Relaxed structures: Cmcm HfGe2(010) on R-3c LaAlO3(01-12)

2 cells of HfGe2(010) on 1 of LaAlO3(01-12), with [10-1] along [01-1-1]; the film is strained by +1.2% and +0.0% in the plane and −0.4% along its normal. The learned potential PET-MAD placed the film on the substrate, for up to three pairs of terminations. DFT then relaxed up to 6 Å on each side of the interface, with the rest of the substrate held and the rest of the film rigid, and the same atoms of each slab alone.

The interface (10 Al, 16 Ge, 8 Hf, 10 La and 30 O atoms), relaxed in r2SCAN+rVV10:
74
Lattice="5.3394 0 0 0 5.3496 0 0 0 48" pbc="T T F"
O 5.307 0.325 7.177
La 5.307 2.429 7.45
O 1.272 3.896 8.97
O 3.967 3.921 8.96
Al 5.299 5.266 8.97
O 1.316 1.389 9.211
O 3.975 1.41 9.213
Al 2.634 2.71 9.294
La 2.624 0.03 10.909
O 5.309 5.194 10.941
La 5.296 2.684 11.034
O 2.642 2.849 11.062
O 3.899 1.262 12.783
O 1.229 1.413 12.783
Al 5.309 0 12.889
Al 2.639 2.675 12.889
O 4.049 3.937 12.995
O 1.38 4.087 12.995
La 2.644 0 14.778
O 5.314 0.15 14.778
O 2.644 2.524 14.778
La 5.314 2.675 14.778
O 1.239 3.937 16.562
O 3.909 4.087 16.562
Al 5.319 0 16.668
Al 2.649 2.675 16.668
O 1.39 1.262 16.774
O 4.06 1.413 16.774
La 2.654 0 18.557
La 5.324 2.675 18.557
O 2.654 2.825 18.557
O 5.324 5.199 18.557
O 3.919 1.262 20.341
O 1.249 1.413 20.341
Al 2.659 2.68 20.424
O 4.067 3.942 20.54
Al 5.328 5.345 20.453
O 1.399 4.093 20.554
O 2.659 2.548 22.283
La 5.338 2.668 22.284
O 5.325 0.114 22.376
La 2.668 5.338 22.432
Al 2.664 2.659 24.071
O 1.312 3.952 24.16
O 4.001 3.962 24.166
Al 5.331 0.011 24.312
O 1.325 1.394 24.299
O 4.016 1.409 24.291
La 5.337 2.687 25.846
O 5.323 5.264 26.227
Ge 2.672 5.1 28.046
Hf 0.007 5.292 28.207
Hf 2.722 2.474 28.624
Ge 0.055 2.59 28.968
Ge 1.553 4.123 30.577
Ge 4.053 1.245 30.693
Hf 1.377 1.396 31.431
Hf 4.204 3.958 31.424
Ge 0.145 0.018 33.584
Ge 2.815 0.014 33.582
Ge 0.146 2.689 33.582
Ge 2.815 2.692 33.584
Hf 4.147 1.354 35.731
Hf 1.477 4.029 35.731
Ge 1.477 1.354 36.417
Ge 4.147 4.029 36.417
Ge 0.143 0.011 38.312
Ge 2.813 2.685 38.312
Hf 2.813 0.011 38.656
Hf 0.143 2.686 38.656
Ge 4.149 1.355 40.939
Ge 1.48 4.029 40.939
Ge 1.479 1.36 40.951
Ge 4.148 4.035 40.951

The strained slab of Cmcm HfGe2(010) alone (16 Ge and 8 Hf atoms), relaxed in r2SCAN+rVV10:
24
Lattice="5.3394 0 0 0 5.3496 0 0 0 25.6" pbc="T T F"
Ge 0.12 2.668 6.409
Ge 2.789 5.343 6.414
Hf 2.789 2.668 6.591
Hf 0.119 5.343 6.591
Ge 4.122 1.329 8.65
Ge 1.451 4.003 8.65
Hf 1.453 1.328 9.448
Hf 4.121 4.004 9.448
Ge 0.118 2.664 11.605
Ge 2.786 2.668 11.606
Ge 0.117 5.343 11.606
Ge 2.787 5.339 11.605
Hf 4.118 1.33 13.754
Hf 1.449 4.005 13.754
Ge 1.449 1.33 14.44
Ge 4.118 4.005 14.44
Ge 2.785 2.661 16.335
Ge 0.115 5.336 16.335
Hf 0.115 2.661 16.679
Hf 2.785 5.336 16.679
Ge 1.45 1.335 18.974
Ge 4.121 1.33 18.962
Ge 1.452 4.005 18.962
Ge 4.12 4.01 18.974

The interface (10 Al, 16 Ge, 8 Hf, 10 La and 30 O atoms), relaxed in r2SCAN+rVV10:
74
Lattice="5.3394 0 0 0 5.3496 0 0 0 48" pbc="T T F"
O 5.307 0.325 7.183
La 5.307 2.429 7.455
O 1.272 3.896 8.976
O 3.967 3.921 8.966
Al 5.299 5.266 8.976
O 1.316 1.389 9.217
O 3.975 1.41 9.219
Al 2.634 2.71 9.3
La 2.624 0.03 10.915
O 5.309 5.194 10.947
La 5.296 2.684 11.04
O 2.642 2.849 11.068
O 3.899 1.262 12.788
O 1.229 1.413 12.788
Al 5.309 0 12.895
Al 2.639 2.675 12.895
O 4.049 3.937 13.001
O 1.38 4.087 13.001
La 2.644 0 14.784
O 5.314 0.15 14.784
O 2.644 2.524 14.784
La 5.314 2.675 14.784
O 1.239 3.937 16.567
O 3.909 4.087 16.567
Al 5.319 0 16.674
Al 2.649 2.675 16.674
O 1.39 1.262 16.78
O 4.06 1.413 16.78
La 2.654 0 18.563
La 5.324 2.675 18.563
O 2.654 2.825 18.563
O 5.324 5.199 18.563
O 3.919 1.262 20.347
O 1.249 1.413 20.347
Al 2.659 2.679 20.431
O 4.066 3.943 20.549
Al 5.327 5.347 20.46
O 1.397 4.093 20.566
O 2.663 2.541 22.29
La 5.337 2.669 22.297
O 5.32 0.121 22.386
La 2.67 5.337 22.441
Al 2.656 2.656 24.074
O 1.308 3.95 24.157
O 3.989 3.968 24.179
Al 0 0.018 24.321
O 1.319 1.402 24.314
O 4.008 1.409 24.315
La 5.307 2.705 25.869
O 0.017 5.205 26.23
Ge 0.408 0.081 28.029
Ge 2.985 2.795 28.319
Ge 2.905 0.256 28.549
Ge 0.52 2.608 28.767
Hf 4.453 4.265 30.527
Hf 1.996 1.735 30.877
Ge 4.632 1.6 31.242
Ge 1.818 4.396 31.2
Ge 3.2 0.284 33.112
Ge 0.53 2.959 33.112
Hf 0.531 0.285 33.8
Hf 3.2 2.96 33.8
Ge 1.863 1.624 35.949
Ge 4.534 1.62 35.947
Ge 1.864 4.295 35.947
Ge 4.533 4.298 35.949
Hf 3.197 0.283 38.078
Hf 0.527 2.958 38.078
Ge 0.525 0.285 38.785
Ge 3.195 2.96 38.785
Hf 4.529 1.621 40.763
Hf 1.859 4.295 40.763
Ge 1.862 1.621 40.925
Ge 4.532 4.296 40.925

The strained slab of Cmcm HfGe2(010) alone (16 Ge and 8 Hf atoms), relaxed in r2SCAN+rVV10:
24
Lattice="5.3394 0 0 0 5.3496 0 0 0 25.6" pbc="T T F"
Ge 3.159 0.264 6.489
Ge 0.488 2.939 6.492
Ge 0.489 0.263 6.559
Ge 3.159 2.939 6.559
Hf 1.825 1.6 8.852
Hf 4.494 4.275 8.853
Ge 4.495 1.6 9.249
Ge 1.825 4.275 9.25
Ge 3.16 0.262 11.173
Ge 0.49 2.937 11.173
Hf 0.491 0.264 11.862
Hf 3.16 2.938 11.862
Ge 1.824 1.602 14.01
Ge 4.494 1.599 14.009
Ge 1.824 4.273 14.009
Ge 4.493 4.277 14.01
Hf 3.157 0.262 16.139
Hf 0.487 2.936 16.139
Ge 0.485 0.264 16.846
Ge 3.155 2.938 16.846
Hf 4.489 1.599 18.824
Hf 1.819 4.274 18.824
Ge 1.823 1.599 18.986
Ge 4.492 4.274 18.986
